Relaxed surfaces of Cu2CdSnTe4 (I-4)

Miller indices refer to the conventional cell with roughly a = 6.2 Å, c = 12.5 Å. A slab's termination, or an adsorbate's site, needn't be the most stable one. Unless it was free, the lattice is the bulk crystal's, which may come from another functional.

A (112) slab (3 Cd, 6 Cu, 3 Sn and 12 Te atoms), relaxed in r2SCAN with the first 8 atoms held:
24
Lattice="7.6315 0 0 0 8.8084 0 0 0 22.6038" pbc="T T F"
Te 5.177 4.248 10.807
Te 1.361 6.746 10.787
Te 5.016 0.156 11.035
Te 1.181 2.063 11.042
Cu 2.548 0 11.817
Cu 6.364 2.202 11.817
Sn 2.548 4.404 11.817
Cd 6.364 6.606 11.817
Te 3.931 2.327 7.158
Te 3.691 6.482 7.323
Te 0.048 8.65 7.264
Te 7.483 4.593 7.514
Cd 1.265 2.265 8.151
Cu 5.039 4.446 8.207
Cu 1.262 6.578 8.212
Sn 5.042 8.781 8.201
Te 6.516 2.164 14.419
Te 2.396 8.567 14.406
Te 2.46 4.485 14.694
Te 6.303 6.53 14.677
Cd 3.816 2.059 14.777
Cu 7.584 4.392 14.788
Cu 3.831 6.578 14.817
Sn 7.611 8.773 16

A (101) slab (3 Cd, 6 Cu, 3 Sn and 12 Te atoms), relaxed in r2SCAN with the first 11 atoms held:
24
Lattice="6.2284 0 0 -3.1142 6.9672 0 0 0 30.5881" pbc="T T F"
Te 1.545 6.185 12.255
Cu 3.114 4.183 12.762
Te 1.766 2.083 13.466
Cu 3.114 0.004 14.155
Te -1.545 4.98 14.667
Sn 0 2.791 15.547
Te 4.462 0.701 16.231
Cd 3.114 5.579 16.94
Te 1.545 3.401 17.827
Cu 3.114 1.399 18.333
Te -1.348 6.266 19.037
Te 1.293 4.777 7.575
Cu 3.05 6.301 8.255
Te 1.671 0.858 9.05
Cu 2.713 3.276 8.957
Sn 0.026 5.574 9.96
Te 4.48 3.491 10.688
Cd 0.039 1.357 11.358
Cu 0.073 4.238 19.793
Te 4.753 2.188 20.168
Sn 3.108 6.926 21.153
Te 1.316 4.951 21.903
Cd 2.692 2.544 21.985
Te 1.346 0.636 23.405

A (110) slab (3 Cd, 6 Cu, 3 Sn and 12 Te atoms), relaxed in r2SCAN with the first 8 atoms held:
24
Lattice="7.6315 0 0 -2.5482 7.1935 0 0 0 25.6861" pbc="T T F"
Te 2.615 6.412 11.594
Cu 0 0 11.75
Sn 2.542 3.597 11.75
Te -0.087 2.587 11.906
Te -1.361 6.163 13.813
Cd 3.816 0 13.952
Cu -1.274 3.597 13.952
Te 3.909 2.821 14.092
Te -0.048 2.716 7.053
Sn 4.941 7.074 7.328
Te 2.245 6.233 7.414
Cu 2.046 3.774 7.967
Te 3.727 2.543 9.43
Cd -1.208 3.555 9.466
Cu 1.202 7.15 9.563
Te -1.242 6.394 9.692
Te 0.136 2.832 15.964
Sn 7.609 0.028 16.145
Cu 2.649 3.5 16.297
Te 2.463 6.121 16.291
Cu 3.491 0.302 17.706
Cd 5.862 3.735 17.797
Te -1.24 6.438 18.438
Te 3.514 2.647 18.531

A (102) slab (5 Cd, 10 Cu, 5 Sn and 20 Te atoms), relaxed in r2SCAN with the first 8 atoms held:
40
Lattice="6.2284 0 0 0 17.6224 0 0 0 23.4869" pbc="T T F"
Te 1.569 0.154 11.596
Cu 3.114 2.204 11.739
Te 1.766 4.394 11.743
Cu 3.114 6.61 11.739
Cd 3.114 11.015 11.739
Te 1.348 13.222 11.726
Sn 3.114 15.421 11.739
Te 1.545 8.669 11.891
Sn 3.313 2.109 7.093
Te 1.6 4.442 7.068
Te 1.215 0.155 7.294
Te 1.597 8.767 7.285
Te 1.462 13.029 7.256
Cu 2.65 6.548 7.895
Cd 2.58 15.441 7.855
Cu 2.646 10.947 7.977
Cd 0.1 4.299 9.404
Te 4.7 11.216 9.408
Cu 0.132 13.251 9.405
Sn 6.211 8.809 9.518
Te 4.891 15.411 9.519
Cu 6.219 0.041 9.557
Te 4.512 6.553 9.575
Te 4.624 2.057 9.686
Te 4.727 6.817 13.785
Te 4.528 2.089 13.885
Sn 6.169 4.38 13.9
Te 4.83 11.009 13.95
Cu 0.003 13.138 13.92
Cu 0.07 8.907 13.985
Te 4.71 15.247 14.084
Cd 0.233 17.564 14.15
Cu 2.654 2.253 15.543
Cd 2.605 6.721 15.59
Cu 2.664 15.396 15.571
Te 1.43 13.28 16.033
Te 1.287 9.037 16.238
Te 1.918 0.009 16.338
Te 1.383 4.3 16.285
Sn 3.264 11.132 16.406

A (213) slab (5 Cd, 10 Cu, 5 Sn and 20 Te atoms), relaxed in r2SCAN with the first 14 atoms held:
40
Lattice="7.6315 0 0 2.5417 13.6933 0 0 0 25.5762" pbc="T T F"
Sn 5.09 7.554 10.867
Te 7.558 12.16 11.311
Cd 8.906 9.679 11.445
Te 1.181 0.304 11.817
Cu 5.09 11.804 12.024
Te 5.177 2.475 12.165
Cu 6.364 0.235 12.602
Te 1.361 4.89 12.802
Sn 2.548 2.36 13.18
Te 5.016 6.965 13.624
Cd 6.364 4.485 13.759
Te 8.812 8.803 14.131
Cu 2.548 6.61 14.337
Te 5.177 10.974 14.479
Te 6.366 11.148 6.921
Te 2.659 12.975 7.523
Te 3.986 1.739 8.153
Cu 4.274 11.241 8.323
Cu 7.106 9.344 8.359
Sn 7.707 12.95 8.581
Cd 1.343 1.306 9.09
Te 7.555 3.696 9.073
Te 3.813 5.627 9.322
Cu 5.123 3.426 9.744
Te 7.756 7.591 9.922
Cu 1.476 5.273 10.256
Te 3.906 10.104 10.517
Cu 6.376 8.682 15.025
Te 9.026 13.405 15.125
Sn 2.547 10.848 15.55
Cd 6.329 13.152 15.635
Te 2.498 1.863 16.019
Cu 7.635 1.706 16.095
Te 6.335 3.785 16.506
Cu 3.864 3.876 16.657
Te 2.474 5.914 16.831
Te 6.626 8.268 17.546
Cd 3.908 8.121 17.727
Te 2.596 10.504 18.227
Sn 7.61 5.704 18.34

A (123) slab (5 Cd, 10 Cu, 5 Sn and 20 Te atoms), relaxed in r2SCAN with the first 15 atoms held:
40
Lattice="7.6315 0 0 -2.5417 13.6933 0 0 0 25.8221" pbc="T T F"
Te -0.081 6.555 11.015
Cu 2.548 1.889 11.239
Te 3.736 4.15 11.691
Cu 3.822 13.458 11.817
Te 0.08 1.944 12.034
Sn 0.007 11.333 12.396
Te 3.916 0.103 12.529
Cd 3.822 9.209 12.974
Te 5.009 11.749 13.329
Cu 0.007 7.084 13.553
Te 1.194 9.344 14.005
Cu 3.822 4.959 14.131
Te 5.17 7.138 14.348
Sn 0.007 2.834 14.709
Te 1.374 5.297 14.842
Sn 5.067 0.941 7.202
Te 2.649 5.476 7.367
Cu 1.218 3.515 7.805
Te 6.34 3.453 7.77
Te 2.564 1.539 8.662
Cd -1.333 12.892 8.917
Te 3.596 12.854 9.302
Cu 2.519 10.616 9.522
Te 0.017 10.548 9.631
Sn 2.528 6.093 10
Cu -1.303 8.471 10.044
Te 3.855 8.612 10.182
Cd 6.337 3.961 10.508
Cd 3.649 0.393 15.373
Te 4.945 3.086 15.485
Cu 5.078 12.324 15.881
Te 1.089 0.938 16.421
Cu 1.283 10.276 16.433
Te 2.685 12.371 16.8
Sn 5.09 8.316 16.936
Cu 5.524 4.643 17.248
Cd 0.926 6.514 17.284
Te -1.132 10.678 17.271
Te 2.526 8.631 18.01
Te 6.194 6.42 18.745

A (112) slab (3 Cd, 6 Cu, 3 Sn and 12 Te atoms), relaxed in RPBE with the first 12 atoms held:
24
Lattice="7.8173 0 0 0 9.0182 0 0 0 22.8018" pbc="T T F"
Te 4.047 2.37 5.904
Te 0.053 8.845 6.017
Te 3.8 6.644 6.093
Te 7.684 4.693 6.306
Cd 1.318 2.301 6.908
Cu 5.177 4.546 6.971
Cu 1.308 6.736 6.981
Sn 5.184 8.993 6.98
Te 5.307 4.349 9.644
Te 1.399 6.906 9.623
Te 5.143 0.16 9.878
Te 1.214 2.112 9.885
Cu 2.601 0 10.65
Cu 6.54 2.252 10.677
Sn 2.616 4.498 10.674
Cd 6.516 6.776 10.722
Te 6.682 2.235 13.347
Te 2.497 8.796 13.323
Te 2.533 4.607 13.625
Te 6.47 6.683 13.642
Cd 3.929 2.133 13.789
Cu 7.786 4.499 13.781
Cu 3.937 6.75 13.799
Sn 0.013 8.996 14.925

A (112) slab with H added as an adsorbate (3 Cd, 6 Cu, 1 H, 3 Sn and 12 Te atoms), relaxed in RPBE with the first 12 atoms held:
25
Lattice="7.8173 0 0 0 9.0182 0 0 0 22.8018" pbc="T T F"
Sn 7.815 8.989 5.378
Cd 3.927 2.145 6.505
Cu 7.781 4.505 6.524
Cu 3.939 6.753 6.502
Te 2.528 4.615 6.671
Te 6.468 6.689 6.691
Te 6.68 2.238 6.954
Te 2.498 8.804 6.961
Cu 2.616 0 9.623
Cu 6.524 2.255 9.623
Sn 2.616 4.509 9.623
Cd 6.524 6.764 9.623
Te 5.136 0.154 10.424
Te 1.22 2.116 10.439
Te 5.293 4.344 10.645
Te 1.413 6.913 10.69
Cu 5.104 4.517 13.314
Cu 1.406 6.799 13.349
Sn 5.203 8.958 13.326
Cd 1.416 2.16 13.401
Te 7.732 4.647 13.905
Te 3.842 6.629 14.279
Te 0.059 8.813 14.338
Te 4.089 2.336 14.443
H 7.71 4.597 15.585

A (112) slab with H added as an adsorbate (3 Cd, 6 Cu, 1 H, 3 Sn and 12 Te atoms), relaxed in RPBE with the first 12 atoms held:
25
Lattice="7.8173 0 0 0 9.0182 0 0 0 22.8018" pbc="T T F"
Sn 7.815 8.989 5.378
Cd 3.927 2.145 6.505
Cu 7.781 4.505 6.524
Cu 3.939 6.753 6.502
Te 2.528 4.615 6.671
Te 6.468 6.689 6.691
Te 6.68 2.238 6.954
Te 2.498 8.804 6.961
Cu 2.616 0 9.623
Cu 6.524 2.255 9.623
Sn 2.616 4.509 9.623
Cd 6.524 6.764 9.623
Te 5.134 0.155 10.395
Te 1.226 2.124 10.45
Te 5.301 4.339 10.623
Te 1.416 6.91 10.712
Cu 4.749 4.473 13.181
Sn 5.253 8.964 13.283
Cd 1.426 2.286 13.406
Cu 1.471 6.715 13.358
H 6.63 4.62 13.591
Te 0.128 8.818 14.196
Te 3.902 6.663 14.306
Te 4.127 2.294 14.469
Te 0.273 4.677 14.519

A (112) slab with O2H added as an adsorbate (3 Cd, 6 Cu, 1 H, 2 O, 3 Sn and 12 Te atoms), relaxed in RPBE with the first 12 atoms held:
27
Lattice="7.8173 0 0 0 9.0182 0 0 0 22.8018" pbc="T T F"
Sn 7.815 8.989 5.378
Cd 3.927 2.145 6.505
Cu 7.781 4.505 6.524
Cu 3.939 6.753 6.502
Te 2.528 4.615 6.671
Te 6.468 6.689 6.691
Te 6.68 2.238 6.954
Te 2.498 8.804 6.961
Cu 2.616 0 9.623
Cu 6.524 2.255 9.623
Sn 2.616 4.509 9.623
Cd 6.524 6.764 9.623
Te 5.135 0.152 10.425
Te 1.215 2.118 10.436
Te 5.304 4.344 10.644
Te 1.405 6.907 10.697
Cu 5.153 4.543 13.301
Cu 1.381 6.792 13.35
Sn 5.208 8.972 13.328
Cd 1.431 2.161 13.39
Te 7.737 4.666 13.879
Te 3.843 6.636 14.27
Te 0.062 8.831 14.338
Te 4.103 2.358 14.434
O 7.771 4.385 15.943
O 7.227 5.532 16.657
H 6.31 5.233 16.823

A (112) slab with O2H added as an adsorbate (3 Cd, 6 Cu, 1 H, 2 O, 3 Sn and 12 Te atoms), relaxed in RPBE with the first 12 atoms held:
27
Lattice="7.8173 0 0 0 9.0182 0 0 0 22.8018" pbc="T T F"
Te 4.047 2.37 5.904
Te 0.053 8.845 6.017
Te 3.8 6.644 6.093
Te 7.684 4.693 6.306
Cd 1.318 2.301 6.908
Cu 5.177 4.546 6.971
Cu 1.308 6.736 6.981
Sn 5.184 8.993 6.98
Te 5.307 4.349 9.644
Te 1.399 6.906 9.623
Te 5.143 0.16 9.878
Te 1.214 2.112 9.885
Cu 6.544 2.247 10.633
Cu 2.609 -0.001 10.713
Sn 2.618 4.492 10.703
Cd 6.516 6.781 10.775
Te 6.629 2.393 13.255
Te 2.286 8.799 13.294
Te 2.506 4.576 13.618
Cu 7.749 4.64 13.741
Cu 3.81 6.803 13.656
Te 6.359 6.782 13.677
Cd 3.91 1.961 13.992
Sn 7.218 0.267 15.256
O 5.165 0.906 15.747
H 4.058 8.409 16.176
O 4.575 9.008 16.756

A (112) slab with O2H added as an adsorbate (3 Cd, 6 Cu, 1 H, 2 O, 3 Sn and 12 Te atoms), relaxed in RPBE with the first 12 atoms held:
27
Lattice="7.8173 0 0 0 9.0182 0 0 0 22.8018" pbc="T T F"
Te 4.047 2.37 5.904
Te 0.053 8.845 6.017
Te 3.8 6.644 6.093
Te 7.684 4.693 6.306
Cd 1.318 2.301 6.908
Cu 5.177 4.546 6.971
Cu 1.308 6.736 6.981
Sn 5.184 8.993 6.98
Te 5.307 4.349 9.644
Te 1.399 6.906 9.623
Te 5.143 0.16 9.878
Te 1.214 2.112 9.885
Cu 2.607 0.008 10.596
Cu 6.537 2.267 10.64
Cd 6.514 6.769 10.628
Sn 2.616 4.5 10.706
Te 6.604 2.367 13.328
Te 2.658 8.818 13.283
Te 6.409 6.566 13.655
Te 2.536 4.621 13.774
Cu 0.017 4.493 13.925
Cu 3.915 6.736 13.947
Cd 3.882 2.192 14.023
Sn 0 8.966 14.365
O 0.113 8.994 16.451
O 0.982 1.122 16.803
H 0.329 1.699 17.243
